Orthorhombic Ti2AgAl3 from first principles

Ti2AgAl3 was modelled from Ti2PtAl3 (Cmmm; itself a constructed crystal) by replacing Pt by Ag.

The geometry is from r2SCAN (500 eV cutoff) under symmetry constraints. Values from the hybrid HSE06 follow a separate relaxation.

Computing times, on virtual CPUs of a shared AMD EPYC server
Method | k-points | One run
r2SCAN | 10×10×9 | 58 s on 1 CPU
r2SCAN+SOC | 10×10×9 | 82 s on 2 CPUs
HSE06 | 8×8×7 | 52 s on 4 CPUs
HISS | 8×8×7 | 61 s on 4 CPUs
PBEsol+DMFT (w2dynamics) | 10×8×10 | not given
One run is the wall time to compute the 6-atom cell from scratch, at fixed geometry with those k-points, plus any analysis of its bands, orbitals and charges, which differs between methods. DMFT's k-points and times are for primitive cells, which can have fewer atoms, and one run covers its bands and all the iterations of its loop.

The plasma energy is the unscreened one, from the bands' slopes on the Fermi surface, which was sampled on a fine grid of its own, and not on the k-mesh. It is not the plasmon's energy, which is shifted by transitions between bands. Among metals that have been measured, Drude fits to optical data mostly come within 10% of such values for simple and noble metals. They are up to about 40% lower for transition metals and their compounds, and lower still for strongly correlated ones. The mean over directions is a root mean square. The resistivity is only the part that phonons cause in a perfect, ordered crystal, by the Boltzmann equation with harmonic phonons and no thermal expansion. In tests, half of 74 compounds measured 1.1 to 2 times r2SCAN's value, or 1.2 to 2.1 times PBEsol's, in part from their defects. A quarter measured more, carbides often several times as much, and a few about a third less than was computed. The mean over directions is the inverse of the mean conductivity, and is near a polycrystal's value. HSE06 tends to make a metal's bands too wide and its moments too large, so a GGA is often nearer to measurement.

Formation energy (eV/atom): r2SCAN gives −0.366, HSE06 gives −0.375
Volume per atom (Å³): r2SCAN gives 16.03, HSE06 gives 16.05
Resistivity from phonons at 300 K (mean over directions), in μΩ cm: r2SCAN gives 17.5
Drude plasma energy (mean over directions), in eV: r2SCAN gives 3.69

It has no band gap in r2SCAN, and the states at the Fermi level are mainly Ti d. It has none in HSE06 or HISS either. The force field EAM disagrees on the volume per atom, giving 17.42 Å³. Dynamical mean-field theory (PBEsol+DMFT in w2dynamics; U = 3.7 eV and J = 0.57 eV on Ti d) describes the paramagnet at 600 K. Such results depend on U and J. The paramagnet is a Fermi liquid. It has a mass enhancement of 1.2 and no large unscreened d moment.

At 0 K, r2SCAN finds no imaginary vibration in a supercell of 288 atoms.

The crystal is orthorhombic (Cmmm). Its primitive cell in POSCAR format:
Ti2AgAl3
1.0
1.8931 -6.1775 0
1.8931 6.1775 0
0 0 4.1109
Al Ti Ag
3 2 1
Direct
0 0 0
0.8295 0.1705 0.5
0.1705 0.8295 0.5
0.6665 0.3335 0
0.3335 0.6665 0
0.5 0.5 0.5